Relaxed structures: P-1 HfZrO4(110) [baddeleyite (110)] on P4/nmm NaMgAs(101)

3 cells of HfZrO4(110) on 3 of NaMgAs(101), with [1-1-1] along [10-1]; the film is strained by −1.9% and −3.3% in the plane and +2.1% along its normal. The learned potential PET-MAD placed the film on the substrate, for up to three pairs of terminations. DFT then relaxed up to 6 Å on each side of the interface, with the rest of the substrate held and the rest of the film rigid, and the same atoms of each slab alone.

The interface (30 As, 30 Hf, 30 Mg, 30 Na, 120 O and 30 Zr atoms), relaxed in r2SCAN+rVV10:
270
Lattice="0 8.321 0 -13.0961 0 0 0 0 50.4" pbc="T T F"
Na -8.731 4.242 7.405
Na -4.365 4.242 7.405
Na 0 4.242 7.405
Mg -13.094 7.5 7.638
Mg -8.729 7.5 7.638
Mg -4.363 7.5 7.638
As -10.91 6.188 8.19
As -6.544 6.188 8.19
As -2.179 6.188 8.19
As -13.094 1.614 8.623
As -8.729 1.614 8.623
As -4.363 1.614 8.623
Mg -10.912 0.341 9.371
Mg -6.547 0.341 9.371
Mg -2.182 0.341 9.371
Na -10.913 3.693 9.944
Na -6.548 3.693 9.944
Na -2.182 3.693 9.944
Na -13.092 6.463 10.814
Na -8.727 6.463 10.814
Na -4.362 6.463 10.814
Mg -8.73 1.432 11.262
Mg -4.364 1.432 11.262
Mg 0.001 1.432 11.262
As -10.912 0.135 12.075
As -6.546 0.135 12.075
As -2.181 0.135 12.075
As -8.731 3.909 12.293
As -4.365 3.909 12.293
As 0 3.909 12.293
Mg -10.913 2.596 13.102
Mg -6.548 2.596 13.102
Mg -2.183 2.596 13.102
Na -10.913 5.944 13.603
Na -6.548 5.944 13.603
Na -2.183 5.944 13.603
Na -8.731 0.393 14.46
Na -4.365 0.393 14.46
Na 0 0.393 14.46
Mg -8.731 3.741 14.96
Mg -4.365 3.741 14.96
Mg 0 3.741 14.96
As -10.913 2.427 15.77
As -6.548 2.427 15.77
As -2.183 2.427 15.77
As -8.731 6.199 16.009
As -4.365 6.199 16.009
As 0 6.199 16.009
Mg -10.913 4.886 16.819
Mg -6.548 4.886 16.819
Mg -2.183 4.886 16.819
Na -10.913 8.234 17.319
Na -6.548 8.234 17.319
Na -2.183 8.234 17.319
Na -8.731 2.683 18.176
Na -4.365 2.683 18.176
Na 0 2.683 18.176
Mg -8.731 6.031 18.677
Mg -4.365 6.031 18.677
Mg 0 6.031 18.677
As -6.538 4.675 19.454
As -10.931 4.83 19.512
As -2.168 4.762 19.487
As -8.679 0.086 19.594
As -0.048 0.262 19.676
As -4.406 0.14 19.927
Na -6.633 1.947 20.484
Mg -10.964 7.361 20.486
Mg -6.51 7.019 20.636
Mg -2.172 7.211 20.638
Na -10.709 2.318 20.888
Na -2.649 2.351 21.108
Na -8.975 5.073 21.819
Na -0.066 5.234 21.927
Mg -8.645 0.09 22.214
Mg -13.078 0.654 22.315
Na -5.951 4.117 22.462
As -8.244 2.556 22.744
Mg -4.377 8.186 22.72
As -10.906 7.665 23.183
As -1.923 7.306 23.267
As -6.749 6.804 23.377
As -12.512 3.094 23.595
Mg -10.262 1.917 23.996
As -4.472 2.065 24.137
Mg -6.854 1.002 24.298
Na -4.08 5.222 24.515
Na -1.908 2.847 24.659
Na -10.609 5.295 24.717
Mg -12.909 7.67 24.947
O -10.129 2.098 26.016
O -12.37 0.886 26.13
O -7.919 3.826 26.065
O -7.013 1.21 26.209
O -5.631 4.959 26.172
Zr -7.479 5.803 26.233
O -3.628 6.622 26.152
O -11.553 6.742 26.218
Zr -3.289 0.305 26.27
Zr -12.09 2.954 26.325
O -2.762 4.071 26.276
O -1.325 7.71 26.272
Hf -5.934 2.958 26.549
Hf -10.424 0.15 26.648
O -8.757 7.399 26.592
O -0.093 4.631 26.816
Hf -1.761 5.763 26.754
O -1.868 1.621 27.173
O -4.428 1.768 27.2
O -10.672 4.293 27.177
O -6.294 7.08 27.394
Hf -9.016 3.217 27.738
Hf -0.367 0.395 27.903
Hf -4.688 5.974 27.874
Zr -7.353 0.359 28.023
Zr -2.997 3.087 28.079
O -8.141 5.133 28.15
Zr -11.744 5.824 28.052
O -9.328 1.109 28.25
O -12.467 2.27 28.228
O -3.622 7.856 28.242
O -7.08 2.502 28.338
O -4.949 3.925 28.336
O -0.575 6.644 28.385
O -11.452 7.999 28.394
O -2.735 5.265 28.474
O -6.051 0.628 29.732
O -10.422 6.156 29.74
O -3.756 1.935 29.831
O -1.663 3.384 29.751
O -9.415 3.556 29.792
O -12.493 4.676 29.778
O -8.151 7.471 29.752
O -0.74 0.801 29.859
O -5.06 6.358 29.86
Zr -5.741 2.749 30.005
Zr -10.1 8.287 30.036
Hf -8.415 5.422 30.139
Zr -1.377 5.519 30.07
Hf -12.778 2.666 30.202
Hf -4.04 8.222 30.182
O -6.825 4.327 30.642
O -11.191 1.543 30.662
O -2.462 7.093 30.698
O -8.721 1.171 31.16
O -4.356 3.944 31.16
O -13.087 6.718 31.16
Hf -7.094 0.092 31.582
Hf -2.729 2.865 31.582
Hf -11.459 5.639 31.582
Zr -1.046 0.005 31.762
Zr -9.777 2.779 31.762
Zr -5.412 5.553 31.762
O -6.173 1.986 31.896
O -1.807 4.76 31.896
O -10.538 7.534 31.896
O -3.002 0.835 31.981
O -0.733 2.15 32
O -11.733 3.608 31.981
O -9.463 4.924 32
O -7.368 6.382 31.981
O -5.098 7.698 32
O -12.879 0.299 33.465
O -10.608 1.617 33.484
O -8.514 3.073 33.465
O -6.243 4.39 33.484
O -4.148 5.847 33.465
O -1.878 7.164 33.484
O -7.435 0.465 33.569
O -3.069 3.239 33.569
O -11.8 6.012 33.569
Zr -12.565 2.444 33.704
Zr -8.199 5.218 33.704
Zr -3.834 7.991 33.704
Hf -6.516 2.358 33.885
Hf -2.151 5.132 33.885
Hf -10.882 7.906 33.885
O -4.888 1.28 34.307
O -0.523 4.053 34.307
O -9.254 6.827 34.307
O -2.47 0.865 34.859
O -11.201 3.638 34.859
O -6.836 6.412 34.859
Hf -9.574 2.559 35.281
Hf -5.208 5.333 35.281
Hf -0.843 8.107 35.281
Zr -3.526 2.473 35.461
Zr -12.257 5.247 35.461
Zr -7.892 8.021 35.461
O -13.018 1.68 35.595
O -8.652 4.454 35.595
O -4.287 7.228 35.595
O -9.848 0.529 35.68
O -7.578 1.845 35.699
O -5.482 3.303 35.68
O -3.212 4.618 35.699
O -1.117 6.076 35.68
O -11.943 7.392 35.699
O -4.357 1.311 37.183
O -2.263 2.767 37.164
O -13.088 4.084 37.183
O -10.993 5.541 37.164
O -8.723 6.858 37.183
O -6.628 8.315 37.164
O -1.184 0.159 37.268
O -9.915 2.933 37.268
O -5.549 5.706 37.268
Zr -6.314 2.138 37.403
Zr -1.949 4.912 37.403
Zr -10.679 7.685 37.403
Hf -0.266 2.053 37.583
Hf -8.996 4.826 37.583
Hf -4.631 7.6 37.583
O -11.733 0.974 38.006
O -7.368 3.748 38.006
O -3.003 6.521 38.006
O -9.348 0.499 38.646
O -4.983 3.273 38.646
O -0.617 6.047 38.646
Hf -3.292 2.26 38.947
Hf -12.023 5.033 38.947
Hf -7.658 7.807 38.947
Zr -10.385 2.178 39.122
Zr -6.02 4.951 39.122
Zr -1.654 7.725 39.122
O -6.862 1.409 39.272
O -2.496 4.183 39.272
O -11.227 6.957 39.272
O -3.566 0.233 39.358
O -1.295 1.523 39.391
O -12.297 3.006 39.358
O -10.025 4.297 39.391
O -7.932 5.78 39.358
O -5.66 7.071 39.391
O -9.093 2.382 40.834
O -4.728 5.156 40.834
O -0.363 7.93 40.834
O -11.284 1.091 40.934
O -6.918 3.865 40.934
O -2.553 6.638 40.934
O -3.282 2.526 41.022
O -12.013 5.3 41.022
O -7.647 8.073 41.022
Zr -0.158 1.817 41.22
Zr -8.889 4.591 41.22
Zr -4.524 7.365 41.22
O -5.269 0.909 41.403
Hf -7.078 1.778 41.372
O -0.903 3.683 41.403
Hf -2.712 4.552 41.372
O -9.634 6.457 41.403
Hf -11.443 7.325 41.372
Hf -10.171 1.931 42.538
Hf -5.806 4.705 42.538
Hf -1.44 7.478 42.538
Zr -4.077 1.913 42.699
Zr -12.808 4.686 42.699
Zr -8.443 7.46 42.699
O -1.064 1.115 42.822
O -12.066 2.751 42.834
O -9.795 3.889 42.822
O -7.701 5.525 42.834
O -5.429 6.662 42.822
O -3.335 8.298 42.834
O -8.21 1.213 43.037
O -5.969 2.66 43.02
O -3.845 3.987 43.037
O -1.604 5.434 43.02
O -12.575 6.76 43.037
O -10.334 8.207 43.02

The strained slab of P-1 HfZrO4(110) [baddeleyite (110)] alone (30 Hf, 120 O and 30 Zr atoms), relaxed in r2SCAN+rVV10:
180
Lattice="0 8.321 0 -13.0961 0 0 0 0 30.24" pbc="T T F"
O -12.244 0.941 6.668
O -10.118 2.272 6.695
O -7.879 3.715 6.668
O -5.753 5.046 6.695
O -3.514 6.489 6.668
O -1.387 7.819 6.695
O -6.24 1.028 6.911
O -4.004 2.207 6.877
O -1.874 3.802 6.911
O -12.735 4.981 6.877
O -10.605 6.576 6.91
O -8.37 7.755 6.877
Zr -3.295 0.252 7.001
Zr -12.025 3.026 7.001
Zr -7.66 5.8 7.001
Hf -10.283 0.227 7.167
Hf -5.918 3 7.167
Hf -1.552 5.774 7.167
Hf -0.288 0.376 8.33
O -2.099 1.239 8.305
Hf -9.018 3.15 8.33
O -10.83 4.013 8.305
Hf -4.653 5.924 8.33
O -6.465 6.786 8.305
Zr -7.196 0.337 8.491
Zr -2.831 3.11 8.491
Zr -11.562 5.884 8.491
O -12.807 2.399 8.684
O -8.442 5.173 8.684
O -4.077 7.947 8.684
O -9.178 1.064 8.774
O -4.812 3.837 8.774
O -0.447 6.611 8.774
O -7.002 2.539 8.866
O -2.637 5.312 8.866
O -11.367 8.086 8.866
O -6.056 0.632 10.313
O -3.782 1.921 10.342
O -1.691 3.406 10.313
O -12.513 4.694 10.342
O -10.421 6.179 10.313
O -8.147 7.468 10.342
O -0.504 0.744 10.432
O -9.235 3.518 10.432
O -4.869 6.292 10.432
Zr -5.699 2.751 10.576
Zr -1.333 5.524 10.576
Zr -10.064 8.298 10.576
Hf -12.79 2.667 10.752
Hf -8.424 5.441 10.752
Hf -4.059 8.214 10.752
O -11.109 1.647 11.059
O -6.743 4.42 11.059
O -2.378 7.194 11.059
O -8.719 1.182 11.698
O -4.353 3.955 11.698
O -13.084 6.729 11.698
Hf -7.091 0.103 12.119
Hf -2.726 2.877 12.119
Hf -11.457 5.65 12.119
Zr -1.044 0.017 12.3
Zr -9.774 2.79 12.3
Zr -5.409 5.564 12.3
O -6.17 1.998 12.434
O -1.804 4.771 12.434
O -10.535 7.545 12.434
O -3 0.846 12.519
O -0.73 2.162 12.537
O -11.73 3.62 12.519
O -9.46 4.935 12.537
O -7.365 6.394 12.519
O -5.095 7.709 12.537
O -12.876 0.311 14.003
O -10.606 1.628 14.022
O -8.511 3.084 14.003
O -6.24 4.402 14.022
O -4.145 5.858 14.003
O -1.875 7.175 14.022
O -7.432 0.476 14.107
O -3.067 3.25 14.107
O -11.797 6.024 14.107
Zr -12.562 2.455 14.241
Zr -8.197 5.229 14.241
Zr -3.831 8.003 14.241
Hf -6.514 2.37 14.422
Hf -2.148 5.143 14.422
Hf -10.879 7.917 14.422
O -4.885 1.291 14.844
O -0.52 4.065 14.844
O -9.251 6.839 14.844
O -2.468 0.876 15.397
O -11.198 3.65 15.397
O -6.833 6.423 15.397
Hf -9.571 2.571 15.818
Hf -5.206 5.345 15.818
Hf -0.84 8.118 15.818
Zr -3.524 2.485 15.998
Zr -12.254 5.258 15.998
Zr -7.889 8.032 15.998
O -13.015 1.692 16.133
O -8.65 4.465 16.133
O -4.284 7.239 16.133
O -9.845 0.54 16.218
O -7.575 1.856 16.236
O -5.479 3.314 16.218
O -3.21 4.63 16.236
O -1.114 6.088 16.218
O -11.94 7.403 16.236
O -6.625 0.005 17.702
O -4.355 1.322 17.721
O -2.26 2.779 17.702
O -13.085 4.096 17.721
O -10.991 5.552 17.702
O -8.72 6.869 17.721
O -1.181 0.17 17.806
O -9.912 2.944 17.806
O -5.546 5.718 17.806
Zr -6.311 2.15 17.94
Zr -1.946 4.923 17.94
Zr -10.677 7.697 17.94
Hf -0.263 2.064 18.121
Hf -8.994 4.838 18.121
Hf -4.628 7.611 18.121
O -11.731 0.985 18.543
O -7.365 3.759 18.543
O -3 6.533 18.543
O -9.345 0.511 19.184
O -4.98 3.284 19.184
O -0.615 6.058 19.184
Hf -3.289 2.271 19.485
Hf -12.02 5.045 19.485
Hf -7.655 7.818 19.485
Zr -10.382 2.189 19.66
Zr -6.017 4.963 19.66
Zr -1.651 7.736 19.66
O -6.859 1.421 19.81
O -2.493 4.194 19.81
O -11.224 6.968 19.81
O -3.564 0.244 19.895
O -1.292 1.535 19.929
O -12.294 3.018 19.895
O -10.023 4.309 19.929
O -7.929 5.792 19.895
O -5.657 7.082 19.929
O -9.091 2.394 21.372
O -4.725 5.167 21.372
O -0.36 7.941 21.372
O -11.281 1.103 21.472
O -6.916 3.876 21.472
O -2.55 6.65 21.472
O -3.279 2.537 21.559
O -12.01 5.311 21.559
O -7.645 8.085 21.559
Zr -0.155 1.829 21.758
Zr -8.886 4.602 21.758
Zr -4.521 7.376 21.758
O -5.266 0.921 21.941
Hf -7.075 1.79 21.91
O -0.9 3.694 21.941
Hf -2.709 4.563 21.91
O -9.631 6.468 21.941
Hf -11.44 7.337 21.91
Hf -10.168 1.942 23.076
Hf -5.803 4.716 23.076
Hf -1.438 7.49 23.076
Zr -4.074 1.924 23.237
Zr -12.805 4.698 23.237
Zr -8.44 7.471 23.237
O -1.061 1.126 23.36
O -12.063 2.762 23.371
O -9.792 3.9 23.36
O -7.698 5.536 23.371
O -5.427 6.673 23.36
O -3.333 8.31 23.371
O -8.207 1.224 23.575
O -5.966 2.672 23.557
O -3.842 3.998 23.575
O -1.601 5.445 23.557
O -12.572 6.772 23.575
O -10.332 8.219 23.557
